Relaxed structures: amorphous SiO2/HfO2 with an oxide layer of 50% Ba and 50% U

Each slab has the added oxide between SiO2 below and HfO2 above. Learned potentials melted, quenched and relaxed it. DFT then relaxed only its middle, for up to 12 steps.

A slab (Ba4Hf24O112Si24U4), relaxed in r2SCAN:
168
Lattice="10.5 0 0 0 10.5 0 0 0 30" pbc="T T F"
O 0.204 5.249 5.136
O 2.096 7.242 5.269
O 9.776 2.42 5.391
O 7.091 1.838 5.537
O 10 7.893 5.492
O 7.37 8.236 5.474
O 4.869 7.239 5.605
O 8.949 10.359 5.6
Si 0.604 6.722 5.757
Si 8.625 1.405 6.023
Si 10.411 3.842 5.973
O 4.255 3.054 6.141
Si 3.409 7.758 6.114
Si 8.78 8.806 6.073
O 3.461 9.398 6.139
Si 6.324 7.329 6.327
Si 5.748 2.313 6.424
O 7.015 5.874 6.516
O 1.421 3.504 6.556
O 5.224 0.851 6.945
O 9.135 4.276 6.886
O 2.651 1.291 7.132
Si 2.862 2.906 7.063
Si 3.783 0.12 7.17
O 6.499 3.457 7.296
Si 7.624 4.631 7.34
O 0.657 6.54 7.374
O 3.221 7.095 7.592
O 8.755 1.414 7.666
O 8.639 8.682 7.721
O 6.136 8.044 7.791
Si 1.826 6.92 8.415
O 3.176 3.6 8.521
O 3.758 9.966 8.631
Si 7.291 8.768 8.681
O 7.843 4.937 8.904
O 7.026 10.352 8.928
Si 8.271 0.837 9.014
O 1.697 8.359 9.207
O 10.298 3.931 9.306
O 9.601 0.019 9.392
O 2.025 5.779 9.523
Si 2.696 9.501 9.786
Si 2.661 4.314 9.891
Si 9.142 4.757 9.938
O 7.818 1.949 10.058
O 7.755 8.201 10.159
O 1.597 0.093 10.476
O 9.462 6.282 10.553
O 4.086 4.679 10.703
Si 10.475 10.488 10.684
O 1.875 3.359 10.875
O 3.665 9.098 11.032
Si 9.013 7.737 11.113
O 10.229 8.945 11.222
O 8.72 3.906 11.442
Si 8.492 2.281 11.464
O 9.862 1.275 11.595
Si 4.316 4.453 12.261
Si 4.056 9.526 12.544
O 5.053 0.351 12.574
O 7.402 1.893 12.618
O 4.972 2.992 12.622
O 8.861 7.631 12.705
Ba 1.721 2.041 12.857
O 5.253 5.651 12.874
Si 5.846 1.696 13.14
O 2.9 4.548 13.101
O 1.733 7.225 13.07
O 4.821 8.311 13.339
O 2.707 9.884 13.376
U 0.653 8.633 13.615
Ba 8.36 5.484 13.849
O 10.253 10.164 13.762
Si 5.059 6.825 14.008
O 0.34 4.324 14.643
O 5.889 1.597 14.739
U 1.926 5.416 14.743
O 3.674 6.499 14.907
O 0.07 7 14.885
O 6.318 6.764 14.963
O 1.551 1.16 15.457
O 2.743 3.656 15.602
O 8.925 1.146 15.727
Ba 4.144 10.133 15.923
O 0.987 9.145 15.973
Si 2.124 2.369 16.351
O 8.292 3.694 16.359
U 7.291 1.795 16.62
Hf 10.457 0.336 16.81
O 6.706 10.323 16.756
Hf 10.467 7.582 16.878
O 1.205 5.736 16.952
O 9.055 6.188 17.002
Hf 10.019 4.372 17.142
O 5.914 2.839 17.233
O 9.222 9.112 17.249
O 3.244 1.763 17.344
O 0.798 2.683 17.274
Ba 6.468 5.702 17.337
O 2.964 7.664 17.871
O 9.13 0.923 18.371
O 1.14 0.296 18.577
Hf 7.657 9.637 18.571
O 6.445 8.027 18.795
O 0.676 7.781 18.873
O 9.946 4.286 19.038
U 2.422 6.119 19.049
O 6.578 0.734 19.071
O 2.271 4.199 19.054
Hf 2.468 2.093 19.253
O 4.496 5.639 19.289
O 7.144 4.259 19.509
Hf 2.226 9.287 19.464
O 3.563 0.229 19.685
O 4.143 2.66 20.127
O 8.998 9.364 20.189
Hf 10.06 0.784 20.366
O 3.41 7.894 20.375
Hf 5.339 0.877 20.544
Hf 5.462 4.193 20.535
Hf 5.397 7.674 20.49
Hf 8.806 4.194 20.595
Hf 10.087 7.676 20.669
O 1.2 1.984 20.758
O 8.913 6.208 20.812
O 8.994 2.246 20.924
O 1.296 6.231 20.86
O 1.037 9.467 21.017
O 6.091 9.482 21.062
O 6.371 2.486 21.188
O 6.208 6.007 21.176
O 5.12 0.722 22.701
O 10.371 0.723 22.7
O 5.12 4.222 22.703
O 10.371 4.221 22.698
O 5.121 7.721 22.699
O 10.37 7.727 22.699
O 2.399 0.726 22.894
O 7.649 0.72 22.9
O 2.399 4.225 22.896
O 7.647 4.218 22.896
O 2.398 7.727 22.892
O 7.648 7.723 22.898
Hf 1.285 2.475 23.183
Hf 6.533 2.469 23.186
Hf 1.284 5.977 23.18
Hf 6.534 5.971 23.185
Hf 1.282 9.476 23.181
Hf 6.534 9.472 23.186
Hf 3.868 0.723 24.286
Hf 9.122 0.721 24.288
Hf 3.87 4.224 24.288
Hf 9.121 4.22 24.283
Hf 3.868 7.725 24.283
Hf 9.121 7.724 24.286
O 2.723 2.476 24.712
O 5.165 2.472 24.66
O 7.974 2.472 24.713
O 10.416 2.475 24.656
O 2.724 5.977 24.707
O 5.167 5.976 24.659
O 7.976 5.971 24.708
O 10.417 5.976 24.653
O 2.718 9.476 24.71
O 5.159 9.472 24.653
O 7.97 9.472 24.718
O 10.412 9.476 24.655

A slab (Ba4Hf24O112Si24U4), relaxed in r2SCAN:
168
Lattice="10.5 0 0 0 10.5 0 0 0 30" pbc="T T F"
O 7.592 0.254 5.205
O 5.003 0.852 5.196
O 8.409 8.034 5.21
O 10.147 10.115 5.431
O 2.281 0.068 5.482
O 4.732 4.597 5.645
O 7.334 5.437 5.583
Si 8.635 9.6 5.733
O 6.743 2.852 5.751
Si 6.46 1.243 5.866
O 3.147 2.494 5.949
O 2.041 4.934 5.919
Si 3.574 0.929 5.994
O 9.927 5.965 6.016
Si 8.407 6.592 6.041
Si 6.264 4.363 6.201
Si 3.355 4.049 6.334
Si 0.918 10.482 6.38
Si 0.693 5.272 6.787
O 0.814 1.424 7.102
O 8.428 9.501 7.342
O 3.861 0.274 7.47
O 6.341 0.931 7.458
O 0.218 3.897 7.451
O 7.872 6.981 7.533
O 5.873 8.886 7.649
O 0.94 9.397 7.584
O 6.105 4.55 7.832
O 3.555 4.084 7.959
O 1.153 6.205 8.014
Si 7.405 8.448 8.038
Si 5.293 10.36 8.11
Si 0.314 2.493 8.193
O 9.287 2.164 8.586
Si 4.897 4.13 8.873
Si 1.52 9.194 9.067
O 2.999 8.508 9.343
O 1.231 2.493 9.52
Si 0.77 6.467 9.564
O 7.67 8.473 9.641
O 5.078 2.754 9.669
O 5.211 10.417 9.702
O 0.583 8.074 9.804
O 4.803 5.349 9.919
O 1.463 10.487 9.981
Si 8.825 2.21 10.152
O 9.996 5.748 10.153
O 7.311 1.747 10.487
O 2.057 6.124 10.542
Si 1.056 1.377 10.732
O 8.753 3.689 10.739
O 9.897 1.294 10.976
Si 5.97 2.507 11.003
O 6.615 6.67 11.2
Si 7.395 8.108 11.205
U 2.995 7.755 11.331
Si 5.277 10.295 11.31
Si 9.785 4.737 11.446
Si 5.497 5.536 11.385
O 5.955 3.971 11.782
O 6.52 9.377 11.753
O 3.979 9.479 11.85
O 5.287 1.328 11.908
O 0.562 4.023 11.997
O 1.8 1.54 12.092
O 8.61 7.956 12.239
O 4.297 6.189 12.265
O 8.909 5.426 12.6
O 1.889 8.134 12.773
Ba 2.826 3.718 13.072
Si 8.794 6.817 13.451
Ba 10.12 1.901 13.768
O 7.356 6.628 14.225
O 9.973 7.079 14.444
O 10.335 9.835 14.761
O 1.166 3.477 14.857
O 2.076 0.64 14.96
U 1.713 9.231 15.057
O 5.619 4.918 15.267
O 3.681 9.066 15.331
O 2.018 7.202 15.439
Si 6.702 6.146 15.624
O 3.938 2.905 15.886
O 5.78 7.346 16.207
O 7.843 0.562 16.323
Hf 1.825 2.461 16.414
Hf 3.8 7.179 16.445
Si 4.847 4.102 16.494
O 10.463 1.496 16.576
Ba 10.455 5.905 16.636
O 7.761 5.543 16.712
Ba 5.039 0.474 16.846
U 9.412 10.237 16.882
O 3.853 5.242 17.146
O 0.524 9.219 17.114
O 8.27 8.411 17.256
O 5.987 3.633 17.562
O 2.678 1.141 17.724
O 1.608 3.973 17.657
O 2.981 8.209 17.796
Hf 7.378 4.685 18.608
O 6.007 9.588 18.886
O 8.872 3.433 19.007
O 6.328 6.519 19
U 7.485 8.204 19.142
O 8.894 6.447 19.218
O 8.83 9.889 19.18
Hf 2.659 4.609 19.251
O 3.928 2.952 19.365
O 3.813 6.363 19.463
O 1.268 6.149 19.626
Hf 2.488 1.376 19.652
Hf 2.562 8.014 19.727
O 3.376 9.965 19.708
O 0.581 0.861 19.933
O 1.411 3.254 20.189
O 6.31 4.479 20.417
O 6.083 1.194 20.627
Hf 9.965 2.894 20.562
O 0.793 8.471 20.574
Hf 10.156 6.57 20.788
Hf 5.085 9.987 20.803
Hf 5.186 6.307 20.865
O 6.259 8.185 20.908
Hf 9.945 10.011 20.853
Hf 5.144 2.879 20.997
O 8.88 8.183 21.24
O 9.008 1.264 21.348
O 3.852 4.693 21.328
O 9.501 4.725 21.324
O 3.805 8.074 21.323
O 3.679 1.278 21.356
O 1.978 2.951 22.909
O 7.226 2.955 22.92
O 1.975 6.455 22.913
O 7.222 6.457 22.926
O 1.973 9.947 22.909
O 7.221 9.95 22.922
O 4.506 2.951 23.11
O 9.754 2.953 23.114
O 4.505 6.451 23.107
O 9.751 6.452 23.114
O 4.502 9.948 23.115
O 9.749 9.948 23.118
Hf 3.393 1.199 23.392
Hf 8.641 1.2 23.404
Hf 3.391 4.7 23.392
Hf 8.639 4.701 23.407
Hf 3.388 8.199 23.395
Hf 8.635 8.2 23.408
Hf 0.731 2.949 24.497
Hf 5.976 2.949 24.504
Hf 0.726 6.449 24.5
Hf 5.97 6.45 24.507
Hf 0.729 9.947 24.499
Hf 5.975 9.948 24.507
O 2.024 1.197 24.863
O 4.829 1.201 24.926
O 7.271 1.202 24.875
O 10.084 1.2 24.926
O 2.024 4.696 24.866
O 4.828 4.702 24.924
O 7.271 4.697 24.881
O 10.083 4.703 24.928
O 2.024 8.202 24.873
O 4.827 8.197 24.926
O 7.271 8.204 24.887
O 10.082 8.197 24.931

A slab (Ba4Hf24O112Si24U4), relaxed in r2SCAN:
168
Lattice="10.5 0 0 0 10.5 0 0 0 30" pbc="T T F"
O 1.678 7.81 5.183
O 2.26 10.498 5.416
O 1.025 2.388 5.626
O 9.948 6.637 5.649
O 1.518 5.007 5.681
O 4.038 8.484 5.835
Si 2.509 8.99 5.941
O 7.526 5.428 5.954
Si 1.042 6.544 5.965
Si 2.102 1.363 6.291
O 3.497 2.172 6.281
O 5.216 6.1 6.316
O 5.687 0.768 6.441
O 5.747 3.474 6.356
Si 0.705 3.779 6.401
O 9.637 4.157 6.374
Si 9.001 5.64 6.503
Si 6.244 4.941 6.802
Si 4.938 7.596 6.844
Si 4.978 2.168 6.896
O 6.199 8.6 7.116
O 2.074 9.091 7.494
O 1.365 6.654 7.564
Si 6.011 10.142 7.582
O 1.629 1.094 7.84
O 0.963 3.523 8.003
O 8.922 6.267 7.995
O 4.189 7.248 8.212
O 7.383 0.137 8.25
O 9.574 1.588 8.299
O 6.573 4.87 8.409
O 4.911 2.234 8.539
Si 1.471 7.997 8.489
Si 0.591 2.062 8.643
O 4.709 10.22 8.608
O 10.448 8.305 8.916
Si 8.236 1.189 9.118
Si 7.72 5.94 9.064
O 6.991 7.335 9.523
Si 4.48 1.018 9.598
Si 3.808 7.012 9.75
O 2.308 7.629 9.833
O 7.582 2.419 9.854
O 8.956 10.486 10.095
O 0.79 1.95 10.231
O 3.897 5.455 10.169
Si 9.933 9.216 10.191
O 3.042 0.73 10.279
O 8.535 5.516 10.421
O 4.763 7.832 10.766
O 5.449 1.324 10.853
Si 6.361 8.039 10.87
O 0.805 9.823 10.887
Si 1.599 0.771 11.02
O 5.915 3.957 11.131
Si 6.585 2.462 11.175
O 9.349 8.062 11.231
Si 4.469 4.629 11.453
O 6.769 9.395 11.468
Si 8.773 6.575 11.649
O 3.453 3.522 11.955
O 7.067 6.847 12.035
O 7.407 2.139 12.485
O 1.587 1.064 12.587
O 4.732 5.773 12.625
O 9.544 6.04 12.889
Si 6.136 6.182 13.311
O 4.212 1.356 13.73
Ba 9.163 3.599 13.737
Ba 0.389 8.735 13.651
U 2.817 2.507 13.772
O 1.461 3.744 13.831
Ba 6.541 10.457 13.786
O 6.797 4.938 14.04
O 5.983 7.456 14.325
O 8.736 9.379 14.949
O 2.727 9.732 14.88
O 4.001 3.783 15.278
O 6.388 2.242 15.354
O 1.868 1.724 15.744
O 10.357 6.98 15.837
U 5.897 3.918 15.973
Si 6.245 7.246 15.956
O 0.075 4.25 16.096
Ba 2.336 5.87 16.155
O 7.803 6.976 16.264
O 5.306 5.947 16.355
O 0.607 9.499 16.431
O 7.797 4.249 16.471
Hf 9.292 8.571 16.586
U 2.468 10.196 16.686
O 5.721 8.48 16.795
Hf 9.287 5.529 16.901
O 3.096 8.192 17.015
O 9.54 1.775 17.058
Hf 0.829 2.695 17.128
O 4.215 0.82 17.658
O 7.083 1.243 17.991
O 1.97 4.068 18.072
O 1.528 1.015 18.211
Si 8.672 1.063 18.186
O 9.472 7.07 18.248
O 5.534 3.842 18.259
O 9.012 9.927 18.319
Hf 4.517 8.02 18.437
O 9.534 4.51 18.83
O 5.641 9.567 19.131
U 5.35 1.47 19.159
O 2.654 9.413 19.24
O 2.598 6.471 19.335
O 5.937 6.684 19.252
O 9.11 1.615 19.67
O 3.515 2.576 19.695
Hf 2.411 4.403 19.982
Hf 5.967 4.76 19.979
Hf 2.28 0.958 20.096
Hf 9.493 6.391 20.067
O 6.353 2.557 20.301
O 1.035 2.738 20.381
Hf 9.411 9.58 20.374
Hf 9.676 3.354 20.472
O 8.185 7.847 20.497
O 0.26 7.955 20.478
Hf 2.335 8.007 20.575
Hf 6.299 8.529 20.649
O 4.335 7.964 20.739
O 7.896 5.087 20.817
O 0.645 0.041 20.926
O 4.138 0.452 20.861
O 4.222 4.988 20.858
O 0.553 5.202 20.882
O 7.577 10.268 20.926
O 2.434 3.964 22.53
O 5.936 3.964 22.531
O 9.436 3.966 22.533
O 2.436 9.214 22.519
O 5.933 9.217 22.52
O 9.436 9.22 22.518
O 2.435 1.241 22.714
O 5.935 1.241 22.717
O 9.435 1.245 22.715
O 2.436 6.488 22.725
O 5.936 6.489 22.723
O 9.436 6.491 22.713
Hf 0.684 0.126 23.001
Hf 4.184 0.125 22.999
Hf 7.685 0.128 23
Hf 0.684 5.374 23.014
Hf 4.185 5.375 23.015
Hf 7.686 5.374 23.015
Hf 2.435 2.707 24.109
Hf 5.935 2.707 24.111
Hf 9.435 2.707 24.113
Hf 2.436 7.963 24.106
Hf 5.936 7.963 24.106
Hf 9.436 7.962 24.1
O 0.685 1.557 24.532
O 4.183 1.558 24.53
O 7.685 1.558 24.534
O 0.686 4 24.486
O 4.184 4 24.484
O 7.684 4 24.488
O 0.681 6.813 24.535
O 4.186 6.813 24.538
O 7.689 6.814 24.535
O 0.684 9.253 24.472
O 4.183 9.254 24.473
O 7.682 9.253 24.469

A slab (Ba4Hf24O112Si24U4), relaxed in r2SCAN:
168
Lattice="10.5 0 0 0 10.5 0 0 0 30" pbc="T T F"
O 0.426 2.668 5.128
O 5.72 2.302 5.194
O 3.056 2.138 5.251
O 8.345 2.953 5.281
O 6.562 4.777 5.759
Si 6.883 3.196 5.889
Si 4.426 1.811 6.042
Si 9.728 3.36 5.989
Si 1.737 2.535 6.084
O 10.031 4.957 6.114
O 4.343 6.039 6.083
O 3.531 8.483 6.162
O 1.696 6.511 6.262
O 4.562 0.267 6.418
Si 3.181 6.99 6.664
Si 5.746 5.693 6.808
O 1.871 3.975 6.853
Si 0.891 5.282 6.954
O 1.403 1.349 7.16
O 6.633 6.939 7.296
Si 4.098 9.515 7.285
O 4.299 2.592 7.465
O 6.863 2.815 7.484
O 9.836 2.84 7.543
O 9.449 0.381 8.018
Si 0.095 1.511 8.116
O 5.412 4.876 8.169
O 5.341 8.984 8.174
Si 5.512 3.273 8.284
O 3.284 7.019 8.298
O 7.892 8.933 8.346
O 2.936 9.624 8.436
O 0.522 5.616 8.493
Si 6.588 8.017 8.5
Si 8.467 10.226 9.105
O 1.007 7.971 9.183
Si 2.593 8.232 9.173
O 7.313 0.713 9.646
O 0.637 1.609 9.625
O 5.665 2.754 9.798
Si 0.467 6.55 9.788
O 6.52 7.544 10.055
O 9.405 9.77 10.33
O 2.483 3.459 10.394
O 9.55 7.018 10.442
Si 0.915 2.865 10.583
O 10.252 3.891 10.647
Si 6.315 1.49 10.696
O 3.011 8.211 10.719
O 5.111 0.416 11.039
O 1.356 6.053 11.045
Ba 7.939 4.371 11.172
Si 9.567 8.479 11.255
Si 6.712 7.687 11.704
O 7.004 2.155 11.945
O 0.557 8.714 11.937
Si 2.792 3.28 11.981
O 1.419 2.31 12.133
O 8.181 8.358 12.092
Si 2.187 8.524 12.103
O 6.596 6.238 12.314
Si 4.732 10.056 12.347
O 5.572 8.682 12.356
O 4.066 2.507 12.541
Si 1.613 5.865 12.642
O 3.109 9.798 12.567
O 2.704 4.664 12.807
O 2.367 7.245 13.098
O 9.601 0.992 13.397
O 0.296 5.537 13.496
O 5.043 0.412 13.733
Si 4.247 1.822 14.019
U 0.767 1.17 14.167
O 1.251 9.647 14.534
Ba 6.138 5.154 14.555
O 2.807 1.529 14.709
O 0.396 3.147 14.665
O 8.613 4.468 14.656
Si 10.201 4.638 14.776
O 5.04 2.809 14.985
Ba 7.72 1.636 15.46
O 9.781 8.022 15.715
O 7.103 9.616 15.671
O 10.328 0.631 15.95
O 6.285 7.184 16.053
Ba 4.322 9.013 16.134
O 0.277 5.289 16.161
U 0.622 9.152 16.493
O 2.86 4.42 16.589
O 2.144 7.423 16.558
U 7.744 8.216 16.803
O 2.14 10.232 17.041
O 5.57 1.2 17.054
Hf 4.461 2.98 17.072
O 5.88 4.297 17.066
U 1.802 5.712 17.619
O 9.092 9.531 17.598
O 4.41 6.829 18.403
O 7.774 6.773 18.449
O 0.242 6.88 18.36
O 6.748 9.118 18.494
O 3.769 1.689 18.664
O 7.695 1.246 18.831
O 0.62 1.5 18.826
O 4.098 4.171 18.807
O 0.549 4.348 18.752
O 4.049 9.58 18.821
Hf 5.724 0.399 18.928
O 7.7 4.234 18.941
Hf 5.76 5.361 18.905
O 0.662 9.443 18.915
Hf 2.311 0.263 19.208
Hf 9.482 0.372 19.239
Hf 9.304 5.467 19.204
O 2.299 6.944 19.96
Hf 4.1 7.979 20.118
Hf 0.658 7.995 20.321
Hf 7.437 8.132 20.309
O 5.746 1.76 20.4
Hf 7.563 2.792 20.351
Hf 0.673 2.938 20.362
Hf 3.945 2.941 20.398
O 5.893 6.882 20.434
O 9.315 6.964 20.533
O 2.309 1.629 20.709
O 9.37 1.798 20.664
O 5.801 4.235 20.737
O 9.168 9.511 20.683
O 2.299 4.154 20.842
O 9.423 4.268 20.814
O 2.336 9.387 20.785
O 5.875 9.483 20.776
O 0.568 3.053 22.444
O 4.07 3.054 22.441
O 7.578 3.051 22.445
O 0.568 8.305 22.434
O 4.069 8.306 22.434
O 7.573 8.3 22.436
O 0.568 0.332 22.628
O 4.072 0.332 22.63
O 7.571 0.329 22.626
O 0.566 5.579 22.636
O 4.067 5.578 22.638
O 7.57 5.578 22.637
Hf 2.316 4.464 22.927
Hf 5.819 4.466 22.928
Hf 9.318 4.461 22.931
Hf 2.318 9.717 22.914
Hf 5.82 9.715 22.918
Hf 9.319 9.711 22.914
Hf 0.568 1.796 24.024
Hf 4.071 1.8 24.023
Hf 7.572 1.794 24.023
Hf 0.567 7.053 24.02
Hf 4.066 7.054 24.021
Hf 7.569 7.051 24.023
O 5.823 0.65 24.446
O 9.317 0.645 24.444
O 2.319 0.65 24.443
O 2.32 3.091 24.398
O 5.818 3.092 24.398
O 9.319 3.088 24.406
O 2.315 8.345 24.387
O 5.815 8.346 24.393
O 9.319 8.343 24.392
O 2.316 5.904 24.451
O 5.818 5.906 24.45
O 9.316 5.902 24.454

A slab (Ba4Hf24O112Si24U4), relaxed in r2SCAN:
168
Lattice="10.5 0 0 0 10.5 0 0 0 30" pbc="T T F"
O 8.34 2.939 5.096
O 9.342 5.638 5.335
O 2.795 9.296 5.526
O 4.373 0.968 5.684
O 0.444 3.66 5.694
O 0.24 7.899 5.66
Si 9.357 4.074 5.782
O 2.63 5.498 5.8
O 7.881 7.636 6.056
O 5.598 9.187 6.106
O 5.832 3.13 6.224
Si 9.432 7.019 6.203
Si 4.148 9.952 6.231
O 2.979 3.093 6.301
Si 1.805 4.212 6.426
O 5.072 6.774 6.394
Si 1.552 8.604 6.399
Si 4.413 2.364 6.532
Si 7.42 2.819 6.504
Si 6.339 7.835 6.67
Si 3.541 6.37 6.849
O 8.438 3.956 7.18
O 2.469 7.542 7.263
O 0.802 9.751 7.262
O 7.462 1.465 7.437
O 9.897 6.681 7.743
O 3.784 10.035 7.824
O 1.189 4.68 7.883
O 4.423 2.023 8.121
O 3.766 5.393 8.123
O 6.7 7.83 8.248
Si 0.62 0.262 8.502
O 9.77 1.144 8.488
O 1.883 1.278 8.502
Si 3.447 0.871 8.685
Si 0.252 5.694 8.744
Si 8.202 1.289 8.892
O 7.845 2.639 9.732
Si 4.108 5.45 9.71
O 7.42 5.743 9.741
O 0.935 6.822 9.669
Si 6.538 7.106 9.672
O 7.712 0.056 9.828
O 9.869 4.825 9.769
O 4.987 6.791 9.886
O 0.875 9.978 9.917
O 3.479 0.327 10.215
O 4.903 4.184 10.322
Si 8.662 5.353 10.69
O 2.873 5.639 10.709
O 2.763 8.32 10.775
Si 2.247 9.874 10.796
Si 1.89 6.925 10.976
O 6.913 7.956 10.98
Si 7.771 2.724 11.35
Si 7.808 10.447 11.497
O 9.028 6.593 11.672
O 8.457 4.137 11.751
O 8.486 1.399 11.919
Si 4.969 3.75 11.902
O 8.875 9.27 11.892
O 6.277 2.758 11.982
Si 8.092 7.867 12.159
O 2.134 10.29 12.329
O 6.464 10.304 12.335
O 3.665 2.954 12.367
O 1.331 6.814 12.433
O 5.36 5.045 12.86
Ba 4.715 8.482 12.883
O 0.99 2.34 13.068
Ba 0.262 4.928 13.524
U 2.534 1.504 13.585
O 7.431 7.68 13.579
O 4.089 0.61 14.079
O 9.052 2.74 14.152
Ba 6.594 1.458 14.497
Si 5.352 5.122 14.527
O 4.761 3.614 14.893
O 4.414 6.421 14.888
O 1.397 0.372 15.162
O 2.201 3.159 15.323
O 6.75 5.194 15.354
O 8.846 0.373 15.584
U 9.864 2.035 15.673
Ba 7.912 7.773 16.145
O 3.079 8.867 16.094
O 10.401 4.395 16.162
Si 2.268 10.274 16.442
O 8.004 2.772 16.532
U 3.602 3.285 16.691
O 3.173 1.132 16.812
Hf 3.748 7.056 16.764
O 4.737 4.962 17.137
O 2.154 5.58 17.099
O 0.059 7.356 17.055
Hf 6.97 4.248 17.243
O 5.479 2.387 17.278
O 5.492 7.947 17.339
O 0.339 1.88 17.364
O 8.461 5.557 17.574
O 1.327 9.854 17.699
U 0.15 5.51 17.778
O 3.428 7.432 18.826
O 8.774 7.91 18.793
Hf 0.095 8.783 18.845
O 3.597 3.154 18.887
O 9.036 3.426 18.962
O 4.381 0.074 19.228
O 9.602 0.156 19.179
Hf 5.243 1.974 19.282
Hf 10.449 2.07 19.313
O 6.373 3.874 19.268
Hf 5.221 8.453 19.265
O 1.027 3.955 19.385
O 0.759 6.812 19.52
O 6.128 6.88 20.037
O 6.833 9.37 20.024
O 1.565 1.621 20.443
O 6.848 1.657 20.422
O 1.482 9.132 20.37
Hf 7.896 3.588 20.524
Hf 2.473 7.216 20.549
Hf 7.979 7.266 20.483
Hf 2.873 0.074 20.605
Hf 8.196 0.102 20.632
Hf 2.587 3.544 20.55
O 3.306 5.389 20.995
O 8.747 5.423 20.994
O 4.018 1.957 21.086
O 9.27 1.974 21.103
O 3.929 8.752 21.084
O 9.205 8.862 21.168
O 2.678 0.144 22.737
O 7.929 0.143 22.727
O 2.678 3.642 22.736
O 7.93 3.642 22.726
O 2.68 7.141 22.738
O 7.931 7.141 22.726
O 5.204 0.138 22.932
O 10.456 0.137 22.928
O 5.204 3.637 22.932
O 10.457 3.639 22.927
O 5.205 7.137 22.93
O 10.458 7.139 22.925
Hf 4.091 1.888 23.224
Hf 9.343 1.888 23.212
Hf 4.091 5.387 23.223
Hf 9.343 5.388 23.211
Hf 4.093 8.887 23.222
Hf 9.344 8.887 23.211
Hf 1.426 0.137 24.319
Hf 6.68 0.136 24.314
Hf 1.426 3.637 24.319
Hf 6.68 3.637 24.313
Hf 1.426 7.137 24.319
Hf 6.68 7.136 24.312
O 0.28 1.888 24.739
O 2.721 1.891 24.696
O 5.534 1.887 24.745
O 7.973 1.89 24.684
O 0.279 5.389 24.741
O 2.72 5.388 24.695
O 5.533 5.387 24.744
O 7.973 5.39 24.682
O 0.279 8.886 24.741
O 2.721 8.89 24.693
O 5.533 8.886 24.744
O 7.972 8.889 24.681
